Relaxed structures: Al0.1875Ga0.8125N/In0.125Al0.125Ga0.75N on Al0.1875Ga0.8125N(0001)

Each layer is strained to the substrate's lattice, and an alloy is one quasirandom cell.

Bulk In0.125Al0.125Ga0.75N, strained in its (0001) plane (2 Al, 12 Ga, 2 In and 16 N atoms), relaxed in r2SCAN+rVV10:
32
Lattice="6.334 0 0 -3.167 5.4854 0 0 0 10.5395" pbc="T T T"
N 1.676 0.827 0.601
N -0.034 3.782 0.606
N 3.2 3.675 0.684
N 4.661 0.868 0.777
Al -1.573 4.582 1.298
In 0.035 1.848 1.399
Ga 3.143 1.828 1.365
Ga 1.572 4.556 1.354
N -1.583 4.617 3.23
N 3.116 1.808 3.333
N 1.573 4.56 3.31
N 0.031 1.808 3.508
Ga 3.177 3.664 3.937
Al 1.591 0.891 3.986
Ga 4.726 0.902 3.998
Ga -0.02 3.68 3.992
N 1.596 0.89 5.871
N -0.01 3.671 5.929
N 3.181 3.662 5.884
N 4.745 0.907 5.955
Ga 0.025 1.829 6.542
Ga 3.148 1.84 6.55
Ga 1.594 4.548 6.564
Ga -1.589 4.571 6.588
N 0.101 1.883 8.492
N 3.073 1.896 8.478
N 1.597 4.458 8.491
N -1.592 4.568 8.541
Ga 1.599 0.915 9.191
In 4.743 0.914 9.222
Ga 0.007 3.668 9.189
Ga 3.165 3.653 9.229

A superlattice of the two layers (10 Al, 35 Ga, 3 In and 48 N atoms), relaxed in r2SCAN:
96
Lattice="6.334 0 0 -3.167 5.4854 0 0 0 31.2487" pbc="T T T"
N 1.595 0.934 0.641
N 3.169 3.612 0.639
N 4.735 0.941 0.692
N -0.008 3.627 0.678
Al 0.003 1.816 1.243
Al 3.159 1.823 1.274
Ga -1.593 4.568 1.296
Ga 1.587 4.563 1.291
N 0.001 1.822 3.14
N 3.161 1.868 3.174
N -1.624 4.547 3.242
N 1.618 4.544 3.239
Ga 1.58 0.919 3.832
Ga 4.749 0.919 3.822
Ga -0.002 3.641 3.838
Al 3.164 3.644 3.843
N 3.165 3.649 5.739
N 1.58 0.914 5.783
N 4.749 0.914 5.776
N -0.003 3.649 5.79
Ga -0.003 1.822 6.435
Ga 3.166 1.828 6.422
Ga -1.592 4.566 6.419
Ga 1.587 4.568 6.418
N -0.003 1.823 8.384
N 3.166 1.824 8.373
N -1.586 4.573 8.378
N 1.582 4.574 8.377
Ga 1.583 0.916 9.036
Ga 4.747 0.915 9.039
Ga -0.001 3.655 9.023
Ga 3.165 3.653 9.017
N 1.583 0.955 11.002
N 4.748 0.953 11.007
N -0.001 3.617 10.979
N 3.165 3.615 10.961
Al 0 1.828 11.6
Al 3.164 1.835 11.595
Ga -1.592 4.567 11.595
Ga 1.588 4.565 11.6
N 0 1.833 13.498
N 3.163 1.884 13.49
N -1.628 4.549 13.538
N 1.624 4.547 13.551
Ga 1.598 0.913 14.145
Ga 4.733 0.918 14.133
Ga -0.006 3.672 14.16
Al 3.17 3.654 14.175
N 1.673 0.828 16.08
N 4.654 0.87 16.063
N 3.204 3.677 16.098
N -0.039 3.78 16.096
In 0.002 1.829 16.816
Ga 3.162 1.828 16.769
Al -1.581 4.582 16.754
Ga 1.581 4.576 16.753
N 3.133 1.81 18.75
N -1.582 4.621 18.677
N 1.583 4.58 18.723
N 0.034 1.813 18.93
Al 1.599 0.899 19.407
Ga 4.735 0.911 19.436
Ga -0.01 3.688 19.408
Ga 3.179 3.668 19.36
N 1.603 0.898 21.3
N 3.183 3.666 21.316
N 4.75 0.912 21.396
N -0.002 3.676 21.354
Ga 0.032 1.836 21.973
Ga 3.153 1.845 21.985
Ga -1.583 4.576 22.013
Ga 1.598 4.552 21.998
N 0.104 1.886 23.931
N 3.076 1.898 23.92
N 1.6 4.461 23.932
N -1.588 4.57 23.976
Ga 1.601 0.916 24.628
Ga 0.009 3.67 24.629
In 4.747 0.917 24.662
Ga 3.169 3.656 24.668
N 1.677 0.824 26.585
N -0.034 3.782 26.595
N 3.203 3.675 26.672
N 4.664 0.869 26.762
Ga 3.144 1.827 27.346
Al -1.572 4.583 27.289
Ga 1.575 4.556 27.338
In 0.039 1.848 27.386
N -1.586 4.617 29.234
N 3.11 1.804 29.317
N 1.572 4.558 29.303
N 0.03 1.803 29.498
Ga 3.171 3.655 29.932
Al 1.591 0.894 29.988
Ga 4.72 0.902 29.982
Ga -0.019 3.675 29.983

A superlattice of the two layers (7 Al, 39 Ga, 2 In and 48 N atoms), relaxed in r2SCAN:
96
Lattice="6.334 0 0 -3.167 5.4854 0 0 0 31.2487" pbc="T T T"
N 0 1.823 0.596
N 3.161 1.867 0.629
N -1.625 4.547 0.639
N 1.618 4.544 0.636
Ga 4.748 0.911 1.249
Ga 1.58 0.911 1.258
Ga -0.003 3.65 1.254
Al 3.163 3.652 1.259
N 1.58 0.911 3.207
N 4.748 0.912 3.202
N -0.003 3.653 3.207
N 3.164 3.653 3.156
Ga 3.165 1.831 3.842
Ga -1.592 4.565 3.845
Ga 1.586 4.566 3.844
Ga -0.004 1.824 3.853
N -0.003 1.824 5.803
N 3.165 1.827 5.794
N -1.588 4.571 5.802
N 1.583 4.572 5.801
Ga -0.002 3.655 6.447
Ga 3.165 3.652 6.448
Ga 1.583 0.915 6.455
Ga 4.746 0.915 6.456
N 1.585 0.952 8.42
N 4.747 0.952 8.421
N -0.001 3.618 8.401
N 3.165 3.615 8.395
Al -0.001 1.825 9.01
Al 3.166 1.829 9.02
Ga -1.587 4.568 9.026
Ga 1.585 4.569 9.028
N -0.001 1.828 10.898
N 3.168 1.87 10.917
N -1.618 4.55 10.976
N 1.618 4.551 10.98
Ga 1.585 0.922 11.571
Ga 4.75 0.923 11.576
Ga 0 3.649 11.587
Al 3.168 3.648 11.581
N 1.585 0.92 13.52
N 4.753 0.921 13.529
N 0.001 3.653 13.536
N 3.17 3.652 13.478
Ga 0.004 1.826 14.185
Ga 3.167 1.833 14.174
Ga -1.588 4.573 14.161
Ga 1.592 4.571 14.158
N 0.037 1.81 16.142
N 3.137 1.811 16.134
N -1.581 4.615 16.118
N 1.589 4.576 16.11
Al 1.588 0.913 16.75
Ga 4.754 0.917 16.771
Ga -0.001 3.662 16.752
Ga 3.176 3.662 16.751
N 1.588 0.91 18.646
N 4.757 0.918 18.736
N -0.001 3.664 18.702
N 3.179 3.665 18.693
Ga 0.028 1.838 19.348
Ga 3.151 1.841 19.336
Ga 1.592 4.555 19.348
Ga -1.582 4.58 19.357
N 0.102 1.887 21.297
N 3.075 1.895 21.271
N 1.596 4.464 21.283
N -1.587 4.573 21.324
Ga 1.602 0.915 21.987
In 4.744 0.917 22.021
Ga 0.007 3.674 21.985
Ga 3.168 3.657 22.011
N 1.676 0.826 23.942
N -0.035 3.784 23.947
N 3.202 3.675 24.019
N 4.663 0.87 24.12
Al -1.574 4.583 24.641
Ga 3.143 1.829 24.704
In 0.038 1.85 24.742
Ga 1.575 4.556 24.69
N -1.587 4.615 26.585
N 3.11 1.807 26.678
N 1.571 4.555 26.653
N 0.029 1.807 26.856
Al 1.589 0.891 27.339
Ga 4.721 0.899 27.332
Ga -0.02 3.678 27.343
Ga 3.171 3.659 27.29
N 1.594 0.892 29.233
N 3.168 3.654 29.25
N 4.734 0.901 29.285
N -0.009 3.667 29.29
Ga 0.003 1.817 29.887
Ga 3.157 1.826 29.919
Ga -1.594 4.567 29.936
Ga 1.586 4.562 29.929
